Relaxed structures from a DFT study of Al(CH3CH(CH2)CH3)2(CH3O) adsorbed on Al-terminated Al3Ta(110)

They can include metastable forms and reference structures, such as a clean host or a free molecule. Learned potentials proposed many of the starting structures, and made any amorphous part.

A slab (Al89C9H21OTa24), relaxed in rev-vdW-DF2 with the first 64 atoms held:
144
Lattice="13.8361 0 0 -3.2695 13.4442 0 0 0 27.5" pbc="T T F"
Al 2.39 0.84 6
Al 9.308 0.84 6
Al 0.252 2.521 6
Al 7.17 2.521 6
Al 5.032 4.201 6
Al 11.95 4.201 6
Al 2.893 5.882 6
Al 9.811 5.882 6
Al 0.755 7.562 6
Al 7.673 7.562 6
Al -1.383 9.243 6
Al 5.535 9.243 6
Al 3.397 10.923 6
Al 10.315 10.923 6
Al 1.259 12.604 6
Al 8.177 12.604 6
Al 0 0 7.36
Ta 6.918 0 7.36
Al 4.78 1.681 7.36
Ta 11.698 1.681 7.36
Ta 2.642 3.361 7.36
Al 9.56 3.361 7.36
Al 0.503 5.042 7.36
Ta 7.421 5.042 7.36
Ta -1.635 6.722 7.36
Al 5.283 6.722 7.36
Ta 3.145 8.403 7.36
Al 10.063 8.403 7.36
Al 1.007 10.083 7.36
Ta 7.925 10.083 7.36
Ta -1.131 11.764 7.36
Al 5.787 11.764 7.36
Al 2.39 0.84 8.72
Al 9.308 0.84 8.72
Al 0.252 2.521 8.72
Al 7.17 2.521 8.72
Al 5.032 4.201 8.72
Al 11.95 4.201 8.72
Al 2.893 5.882 8.72
Al 9.811 5.882 8.72
Al 0.755 7.562 8.72
Al 7.673 7.562 8.72
Al -1.383 9.243 8.72
Al 5.535 9.243 8.72
Al 3.397 10.923 8.72
Al 10.315 10.923 8.72
Al 1.259 12.604 8.72
Al 8.177 12.604 8.72
Ta 0 0 10.079
Al 6.918 0 10.079
Ta 4.78 1.681 10.079
Al 11.698 1.681 10.079
Al 2.642 3.361 10.079
Ta 9.56 3.361 10.079
Ta 0.503 5.042 10.079
Al 7.421 5.042 10.079
Al -1.635 6.722 10.079
Ta 5.283 6.722 10.079
Al 3.145 8.403 10.079
Ta 10.063 8.403 10.079
Ta 1.007 10.083 10.079
Al 7.925 10.083 10.079
Al -1.131 11.764 10.079
Ta 5.787 11.764 10.079
Al 2.393 0.84 11.416
Al 9.306 0.841 11.395
Al 0.253 2.52 11.41
Al 7.173 2.525 11.44
Al 5.033 4.203 11.387
Al 11.951 4.205 11.395
Al 2.89 5.884 11.412
Al 9.808 5.879 11.446
Al 0.753 7.56 11.415
Al 7.67 7.559 11.383
Al -1.388 9.237 11.418
Al 5.532 9.245 11.405
Al 3.398 10.927 11.416
Al 10.317 10.92 11.417
Al 1.261 12.611 11.418
Al 8.177 12.602 11.41
Ta 6.937 0.016 12.809
Ta 11.706 1.676 12.782
Ta 2.642 3.36 12.796
Ta 7.401 5.054 12.814
Ta 12.195 6.704 12.802
Ta 3.134 8.412 12.783
Ta 7.926 10.079 12.789
Ta -1.128 11.76 12.793
Al 4.806 1.702 13.043
Al 9.559 3.362 12.965
Al 0.51 5.041 13
Al 5.254 6.742 12.958
Al 1.006 10.088 13.011
Al 5.792 11.758 12.992
Al -3.264 13.439 13.002
Al 10.053 8.369 13.051
Al 9.345 0.801 14.009
Al 0.258 2.511 14.049
Al 5.01 4.241 13.991
Al 11.97 4.186 14.007
Al 7.638 7.587 13.976
Al 5.51 9.26 14.035
Al 2.397 0.836 14.053
Al 2.88 5.9 14.052
Al 0.742 7.561 14.053
Al -1.388 9.235 14.057
Al 3.397 10.94 14.056
Al 10.32 10.916 14.053
Al 1.266 12.611 14.056
Al 8.192 12.592 14.051
Al 7.218 2.516 14.165
Al 9.798 5.835 14.203
Al 7.665 4.959 15.668
O 7.634 3.068 15.911
H 5.308 7.08 15.96
H 10.46 6.231 16.198
H 10.363 3.11 16.415
C 9.492 5.769 16.508
H 7.02 1.303 16.82
H 11.759 4.103 16.907
H 5.525 4.695 16.93
H 8.947 6.647 16.907
H 7.39 8.101 16.91
C 6.297 5.489 17.037
C 5.582 6.849 17.012
C 7.447 2.278 17.1
C 10.788 3.697 17.244
H 3.599 6.035 17.436
C 6.48 7.979 17.521
H 5.953 8.948 17.506
H 8.415 2.112 17.597
C 9.861 4.829 17.683
H 3.741 7.783 17.748
H 6.76 2.79 17.79
C 4.274 6.82 17.811
H 11.001 3.009 18.078
H 8.931 4.377 18.075
H 6.717 5.332 18.053
H 11.425 6.106 18.499
H 6.797 7.783 18.559
C 10.488 5.628 18.832
H 4.474 6.609 18.875
H 9.811 6.421 19.181
H 10.725 4.978 19.689

A slab (Al89C9H21OTa24), relaxed in rev-vdW-DF2 with the first 64 atoms held:
144
Lattice="13.8361 0 0 -3.2695 13.4442 0 0 0 27.5" pbc="T T F"
Al 2.39 0.84 6
Al 9.308 0.84 6
Al 0.252 2.521 6
Al 7.17 2.521 6
Al 5.032 4.201 6
Al 11.95 4.201 6
Al 2.893 5.882 6
Al 9.811 5.882 6
Al 0.755 7.562 6
Al 7.673 7.562 6
Al -1.383 9.243 6
Al 5.535 9.243 6
Al 3.397 10.923 6
Al 10.315 10.923 6
Al 1.259 12.604 6
Al 8.177 12.604 6
Al 0 0 7.36
Ta 6.918 0 7.36
Al 4.78 1.681 7.36
Ta 11.698 1.681 7.36
Ta 2.642 3.361 7.36
Al 9.56 3.361 7.36
Al 0.503 5.042 7.36
Ta 7.421 5.042 7.36
Ta -1.635 6.722 7.36
Al 5.283 6.722 7.36
Ta 3.145 8.403 7.36
Al 10.063 8.403 7.36
Al 1.007 10.083 7.36
Ta 7.925 10.083 7.36
Ta -1.131 11.764 7.36
Al 5.787 11.764 7.36
Al 2.39 0.84 8.72
Al 9.308 0.84 8.72
Al 0.252 2.521 8.72
Al 7.17 2.521 8.72
Al 5.032 4.201 8.72
Al 11.95 4.201 8.72
Al 2.893 5.882 8.72
Al 9.811 5.882 8.72
Al 0.755 7.562 8.72
Al 7.673 7.562 8.72
Al -1.383 9.243 8.72
Al 5.535 9.243 8.72
Al 3.397 10.923 8.72
Al 10.315 10.923 8.72
Al 1.259 12.604 8.72
Al 8.177 12.604 8.72
Ta 0 0 10.079
Al 6.918 0 10.079
Ta 4.78 1.681 10.079
Al 11.698 1.681 10.079
Al 2.642 3.361 10.079
Ta 9.56 3.361 10.079
Ta 0.503 5.042 10.079
Al 7.421 5.042 10.079
Al -1.635 6.722 10.079
Ta 5.283 6.722 10.079
Al 3.145 8.403 10.079
Ta 10.063 8.403 10.079
Ta 1.007 10.083 10.079
Al 7.925 10.083 10.079
Al -1.131 11.764 10.079
Ta 5.787 11.764 10.079
Al 2.397 0.847 11.398
Al 9.31 0.841 11.412
Al 0.255 2.528 11.395
Al 7.172 2.524 11.38
Al 11.952 4.204 11.414
Al 2.893 5.876 11.422
Al 9.812 5.88 11.411
Al 0.757 7.564 11.393
Al 7.667 7.558 11.415
Al -1.384 9.245 11.411
Al 5.535 9.235 11.416
Al 3.396 10.924 11.411
Al 10.311 10.921 11.416
Al 1.262 12.61 11.415
Al 8.176 12.601 11.416
Al 5.027 4.198 11.462
Ta 11.706 1.68 12.79
Ta 7.429 5.022 12.772
Ta 12.193 6.727 12.787
Ta 3.128 8.403 12.79
Ta 7.918 10.075 12.794
Ta -1.137 11.769 12.79
Ta 3.659 13.438 12.782
Ta 2.648 3.373 12.857
Al 4.818 1.703 12.999
Al 9.583 3.366 12.989
Al 0.502 5.072 12.975
Al 5.251 6.67 13.024
Al 10.051 8.396 13.009
Al 1.004 10.109 12.991
Al 5.786 11.753 13.007
Al 10.564 13.44 13.015
Al 2.409 0.816 14.01
Al 9.328 0.828 14.048
Al 0.237 2.525 14.009
Al 7.238 2.5 13.983
Al 0.705 7.63 14.005
Al -1.403 9.261 14.049
Al 11.944 4.213 14.053
Al 9.794 5.875 14.05
Al 2.83 5.982 14.121
Al 7.659 7.541 14.051
Al 5.524 9.227 14.052
Al 3.395 10.915 14.051
Al 10.303 10.923 14.054
Al 1.276 12.606 14.054
Al 8.179 12.597 14.056
Al 5.133 4.175 14.257
Al 2.819 3.64 15.6
O 2.576 5.466 15.906
H 7.178 3.261 16.226
H 5.389 1.462 16.329
H 0.36 1.999 16.298
C 5.241 4.229 16.364
H 5.563 5.29 16.404
H 0.167 4.433 16.872
C 6.339 3.332 16.961
H 2.762 1.605 17.132
H 4.407 4.197 17.093
C 2.585 6.273 17.092
H 1.746 6.987 17.054
C 5.833 1.915 17.232
C 2.247 2.584 17.19
H 3.529 6.834 17.165
C 0.732 2.355 17.296
H 6.65 1.256 17.563
C -0.023 3.645 17.62
H 12.726 3.474 17.655
H 0.869 0.296 18.007
H 5.063 1.925 18.02
H 7.375 4.942 18.011
H 2.469 5.627 17.973
H 2.605 3.046 18.132
C 6.948 3.95 18.224
H 13.123 1.063 18.311
C 0.374 1.24 18.282
H 7.748 3.313 18.635
H 0.289 4.033 18.605
H 6.177 4.072 19.003
H 0.703 1.51 19.299

A slab (Al89C9H21OTa24), relaxed in rev-vdW-DF2 with the first 64 atoms held:
144
Lattice="13.8361 0 0 -3.2695 13.4442 0 0 0 27.5" pbc="T T F"
Al 2.39 0.84 6
Al 9.308 0.84 6
Al 0.252 2.521 6
Al 7.17 2.521 6
Al 5.032 4.201 6
Al 11.95 4.201 6
Al 2.893 5.882 6
Al 9.811 5.882 6
Al 0.755 7.562 6
Al 7.673 7.562 6
Al -1.383 9.243 6
Al 5.535 9.243 6
Al 3.397 10.923 6
Al 10.315 10.923 6
Al 1.259 12.604 6
Al 8.177 12.604 6
Al 0 0 7.36
Ta 6.918 0 7.36
Al 4.78 1.681 7.36
Ta 11.698 1.681 7.36
Ta 2.642 3.361 7.36
Al 9.56 3.361 7.36
Al 0.503 5.042 7.36
Ta 7.421 5.042 7.36
Ta -1.635 6.722 7.36
Al 5.283 6.722 7.36
Ta 3.145 8.403 7.36
Al 10.063 8.403 7.36
Al 1.007 10.083 7.36
Ta 7.925 10.083 7.36
Ta -1.131 11.764 7.36
Al 5.787 11.764 7.36
Al 2.39 0.84 8.72
Al 9.308 0.84 8.72
Al 0.252 2.521 8.72
Al 7.17 2.521 8.72
Al 5.032 4.201 8.72
Al 11.95 4.201 8.72
Al 2.893 5.882 8.72
Al 9.811 5.882 8.72
Al 0.755 7.562 8.72
Al 7.673 7.562 8.72
Al -1.383 9.243 8.72
Al 5.535 9.243 8.72
Al 3.397 10.923 8.72
Al 10.315 10.923 8.72
Al 1.259 12.604 8.72
Al 8.177 12.604 8.72
Ta 0 0 10.079
Al 6.918 0 10.079
Ta 4.78 1.681 10.079
Al 11.698 1.681 10.079
Al 2.642 3.361 10.079
Ta 9.56 3.361 10.079
Ta 0.503 5.042 10.079
Al 7.421 5.042 10.079
Al -1.635 6.722 10.079
Ta 5.283 6.722 10.079
Al 3.145 8.403 10.079
Ta 10.063 8.403 10.079
Ta 1.007 10.083 10.079
Al 7.925 10.083 10.079
Al -1.131 11.764 10.079
Ta 5.787 11.764 10.079
Al 2.396 0.846 11.393
Al 9.31 0.841 11.411
Al 0.255 2.529 11.4
Al 7.171 2.523 11.392
Al 5.027 4.198 11.43
Al 11.953 4.205 11.416
Al 2.89 5.875 11.439
Al 9.811 5.881 11.411
Al 0.757 7.564 11.381
Al 7.666 7.56 11.417
Al -1.383 9.245 11.411
Al 5.532 9.236 11.414
Al 3.395 10.923 11.412
Al 10.312 10.923 11.416
Al 1.261 12.607 11.412
Al 8.176 12.601 11.416
Ta 11.706 1.678 12.792
Ta 7.424 5.025 12.792
Ta 12.191 6.73 12.784
Ta 3.125 8.397 12.785
Ta 7.92 10.077 12.794
Ta -1.131 11.772 12.789
Ta 3.656 13.436 12.786
Ta 2.649 3.372 12.853
Al 0.001 0 13.014
Al 4.806 1.688 12.982
Al 9.584 3.365 12.992
Al 0.508 5.076 12.985
Al 5.249 6.681 13.044
Al 10.053 8.401 13.009
Al 1.008 10.107 12.986
Al 5.785 11.753 13.006
Al 2.401 0.835 14.009
Al 9.33 0.826 14.049
Al 0.236 2.539 14.015
Al 7.242 2.49 13.999
Al 0.71 7.621 13.978
Al 5.525 9.229 14.047
Al -1.401 9.264 14.049
Al 1.272 12.599 14.048
Al 5.127 4.161 14.138
Al 11.948 4.218 14.057
Al 9.801 5.878 14.051
Al 7.662 7.551 14.053
Al 3.397 10.905 14.052
Al 10.309 10.926 14.056
Al 8.18 12.595 14.054
Al 2.844 5.933 14.183
Al 2.848 3.76 15.705
O 4.709 3.847 15.934
H 2.058 6.779 16.062
H 1.869 0.816 16.188
C 2.368 5.774 16.418
H 5.037 6.516 16.442
H 1.39 5.354 16.733
H 4.271 1.133 16.788
H 6.285 2.791 16.793
H 4.082 7.933 16.92
C 5.607 3.63 17.027
H 0.921 2.997 17.148
C 2.124 1.202 17.213
C 1.996 2.728 17.192
H 6.208 4.534 17.207
C 4.443 6.949 17.263
C 3.548 0.74 17.52
H 0.353 13.085 17.507
C 3.262 6.055 17.645
H 0.082 0.818 17.88
H 5.036 3.378 17.931
H 3.661 5.104 18.039
C 1.111 0.534 18.147
H 5.113 7.115 18.122
H -2.083 12.88 18.103
H 2.351 3.127 18.164
H 2.017 7.658 18.438
H 3.856 1.086 18.521
C 2.442 6.696 18.771
H 1.607 6.047 19.076
H 1.289 0.847 19.189
H 3.065 6.891 19.659

A slab (Al89C9H21OTa24), relaxed in rev-vdW-DF2 with the first 64 atoms held:
144
Lattice="13.8361 0 0 -3.2695 13.4442 0 0 0 27.5" pbc="T T F"
Al 2.39 0.84 6
Al 9.308 0.84 6
Al 0.252 2.521 6
Al 7.17 2.521 6
Al 5.032 4.201 6
Al 11.95 4.201 6
Al 2.893 5.882 6
Al 9.811 5.882 6
Al 0.755 7.562 6
Al 7.673 7.562 6
Al -1.383 9.243 6
Al 5.535 9.243 6
Al 3.397 10.923 6
Al 10.315 10.923 6
Al 1.259 12.604 6
Al 8.177 12.604 6
Al 0 0 7.36
Ta 6.918 0 7.36
Al 4.78 1.681 7.36
Ta 11.698 1.681 7.36
Ta 2.642 3.361 7.36
Al 9.56 3.361 7.36
Al 0.503 5.042 7.36
Ta 7.421 5.042 7.36
Ta -1.635 6.722 7.36
Al 5.283 6.722 7.36
Ta 3.145 8.403 7.36
Al 10.063 8.403 7.36
Al 1.007 10.083 7.36
Ta 7.925 10.083 7.36
Ta -1.131 11.764 7.36
Al 5.787 11.764 7.36
Al 2.39 0.84 8.72
Al 9.308 0.84 8.72
Al 0.252 2.521 8.72
Al 7.17 2.521 8.72
Al 5.032 4.201 8.72
Al 11.95 4.201 8.72
Al 2.893 5.882 8.72
Al 9.811 5.882 8.72
Al 0.755 7.562 8.72
Al 7.673 7.562 8.72
Al -1.383 9.243 8.72
Al 5.535 9.243 8.72
Al 3.397 10.923 8.72
Al 10.315 10.923 8.72
Al 1.259 12.604 8.72
Al 8.177 12.604 8.72
Ta 0 0 10.079
Al 6.918 0 10.079
Ta 4.78 1.681 10.079
Al 11.698 1.681 10.079
Al 2.642 3.361 10.079
Ta 9.56 3.361 10.079
Ta 0.503 5.042 10.079
Al 7.421 5.042 10.079
Al -1.635 6.722 10.079
Ta 5.283 6.722 10.079
Al 3.145 8.403 10.079
Ta 10.063 8.403 10.079
Ta 1.007 10.083 10.079
Al 7.925 10.083 10.079
Al -1.131 11.764 10.079
Ta 5.787 11.764 10.079
Al 2.392 0.836 11.388
Al 9.306 0.838 11.369
Al 0.254 2.52 11.409
Al 7.166 2.516 11.44
Al 5.033 4.196 11.401
Al 11.949 4.204 11.415
Al 2.893 5.882 11.409
Al 9.81 5.878 11.417
Al 0.754 7.565 11.414
Al 7.672 7.56 11.414
Al -1.378 9.248 11.407
Al 5.537 9.239 11.413
Al 3.398 10.927 11.392
Al 10.316 10.925 11.416
Al 8.178 12.601 11.404
Al 1.264 12.609 11.489
Ta 11.699 1.68 12.787
Ta 2.636 3.36 12.787
Ta 7.407 5.033 12.805
Ta 12.198 6.726 12.791
Ta 3.141 8.403 12.791
Ta 7.934 10.074 12.784
Ta -1.133 11.784 12.782
Ta 3.686 13.431 12.822
Al 4.777 1.649 13
Al 9.543 3.356 13.02
Al 0.498 5.044 13.002
Al 5.277 6.728 12.998
Al 10.062 8.399 13.008
Al 1.016 10.126 13.047
Al 5.814 11.73 12.957
Al 10.558 13.442 12.987
Al 9.362 0.82 13.945
Al 2.35 0.845 13.995
Al 0.239 2.53 14.049
Al 4.997 4.232 14.018
Al 2.879 5.889 14.05
Al 0.747 7.571 14.047
Al -1.384 9.252 14.034
Al 3.421 10.894 14
Al 8.206 12.582 14.036
Al 11.945 4.206 14.054
Al 9.807 5.878 14.057
Al 7.671 7.55 14.054
Al 5.554 9.23 14.056
Al 10.338 10.927 14.053
Al 7.132 2.571 14.165
Al 1.227 12.595 14.363
Al 6.985 0.072 15.539
O 6.955 1.907 15.929
H 0.145 10.329 16.126
H 6.478 12.327 16.196
C 1.205 12.922 16.428
H 3.498 0.001 16.517
H 5.162 0.255 16.838
H 9.501 1.308 16.845
H 4.21 11.482 17
C 6.663 2.626 17.138
H 7.173 3.601 17.114
C 0.051 10.772 17.131
C 4.518 12.541 17.082
H 5.576 2.789 17.229
H -0.922 11.29 17.174
C 6.054 12.587 17.192
H 2.141 11.17 17.293
C 1.201 11.738 17.415
C 9.827 0.538 17.567
H 10.927 0.574 17.607
H 0.034 9.949 17.863
H 6.269 10.528 17.886
H 7.022 2.047 18.001
H 4.081 12.894 18.038
C 6.583 11.542 18.179
H 7.684 11.555 18.228
H 9.442 0.83 18.559
C 1.132 12.231 18.864
H 0.193 12.783 19.037
H 1.968 12.909 19.1
H 6.194 11.737 19.192
H 1.167 11.392 19.577

A slab (Al89C9H21OTa24), relaxed in rev-vdW-DF2 with the first 64 atoms held:
144
Lattice="13.8361 0 0 -3.2695 13.4442 0 0 0 27.5" pbc="T T F"
Al 2.39 0.84 6
Al 9.308 0.84 6
Al 0.252 2.521 6
Al 7.17 2.521 6
Al 5.032 4.201 6
Al 11.95 4.201 6
Al 2.893 5.882 6
Al 9.811 5.882 6
Al 0.755 7.562 6
Al 7.673 7.562 6
Al -1.383 9.243 6
Al 5.535 9.243 6
Al 3.397 10.923 6
Al 10.315 10.923 6
Al 1.259 12.604 6
Al 8.177 12.604 6
Al 0 0 7.36
Ta 6.918 0 7.36
Al 4.78 1.681 7.36
Ta 11.698 1.681 7.36
Ta 2.642 3.361 7.36
Al 9.56 3.361 7.36
Al 0.503 5.042 7.36
Ta 7.421 5.042 7.36
Ta -1.635 6.722 7.36
Al 5.283 6.722 7.36
Ta 3.145 8.403 7.36
Al 10.063 8.403 7.36
Al 1.007 10.083 7.36
Ta 7.925 10.083 7.36
Ta -1.131 11.764 7.36
Al 5.787 11.764 7.36
Al 2.39 0.84 8.72
Al 9.308 0.84 8.72
Al 0.252 2.521 8.72
Al 7.17 2.521 8.72
Al 5.032 4.201 8.72
Al 11.95 4.201 8.72
Al 2.893 5.882 8.72
Al 9.811 5.882 8.72
Al 0.755 7.562 8.72
Al 7.673 7.562 8.72
Al -1.383 9.243 8.72
Al 5.535 9.243 8.72
Al 3.397 10.923 8.72
Al 10.315 10.923 8.72
Al 1.259 12.604 8.72
Al 8.177 12.604 8.72
Ta 0 0 10.079
Al 6.918 0 10.079
Ta 4.78 1.681 10.079
Al 11.698 1.681 10.079
Al 2.642 3.361 10.079
Ta 9.56 3.361 10.079
Ta 0.503 5.042 10.079
Al 7.421 5.042 10.079
Al -1.635 6.722 10.079
Ta 5.283 6.722 10.079
Al 3.145 8.403 10.079
Ta 10.063 8.403 10.079
Ta 1.007 10.083 10.079
Al 7.925 10.083 10.079
Al -1.131 11.764 10.079
Ta 5.787 11.764 10.079
Al 2.391 0.84 11.409
Al 9.309 0.845 11.418
Al 0.25 2.525 11.402
Al 7.171 2.518 11.416
Al 5.031 4.202 11.41
Al 11.952 4.205 11.444
Al 2.892 5.886 11.383
Al 9.814 5.885 11.374
Al 7.672 7.566 11.406
Al -1.384 9.24 11.387
Al 5.533 9.241 11.416
Al 3.391 10.918 11.415
Al 10.312 10.928 11.412
Al 1.26 12.601 11.415
Al 8.177 12.607 11.415
Al 0.751 7.557 11.479
Ta 11.713 1.692 12.81
Ta 2.649 3.361 12.786
Ta 7.423 5.041 12.789
Ta 12.167 6.739 12.816
Ta 3.145 8.378 12.786
Ta 7.915 10.094 12.784
Ta -1.128 11.765 12.789
Ta 3.652 13.44 12.791
Al 4.786 1.676 13.002
Al 9.581 3.372 13.03
Al 0.503 5.062 12.975
Al 5.296 6.724 12.988
Al 10.036 8.438 12.954
Al 0.997 10.042 13.043
Al 5.783 11.764 13.011
Al -3.264 13.441 12.999
Al 2.404 0.833 14.05
Al 0.286 2.492 14.022
Al 2.939 5.868 13.988
Al 9.762 5.908 13.956
Al 7.647 7.586 14.04
Al -1.409 9.279 13.991
Al 1.267 12.594 14.05
Al 9.312 0.844 14.057
Al 7.176 2.514 14.054
Al 5.047 4.189 14.05
Al 5.514 9.239 14.055
Al 3.392 10.909 14.052
Al 10.295 10.938 14.054
Al 8.177 12.617 14.054
Al 11.993 4.168 14.182
Al 0.778 7.549 14.311
Al 12.164 6.689 15.533
O 12.195 4.866 15.942
H 9.587 8.189 16.109
C 0.932 7.145 16.345
H 2.76 8.293 16.338
H 0.867 9.93 16.254
H 1.38 6.131 16.38
H 9.52 5.799 16.936
H 0.051 7.078 17.018
C 1.894 8.151 17.015
H -1.872 8.754 16.989
H 12.054 3.169 17.134
C 11.478 7.76 17.067
C 9.952 7.946 17.131
C 12.496 4.175 17.168
C 1.231 9.515 17.21
H -0.249 4.09 17.295
C 9.261 6.657 17.583
H 8.164 6.756 17.571
H 1.935 10.241 17.645
H 10.011 10.056 17.683
H 0.365 9.437 17.89
H 12.07 4.734 18.013
H 11.834 7.346 18.033
C 9.552 9.118 18.032
H 8.459 9.261 18.046
H 2.948 6.649 18.201
C 2.428 7.609 18.345
H 9.567 6.4 18.611
H 3.138 8.314 18.807
H 1.604 7.444 19.058
H 9.888 8.942 19.067
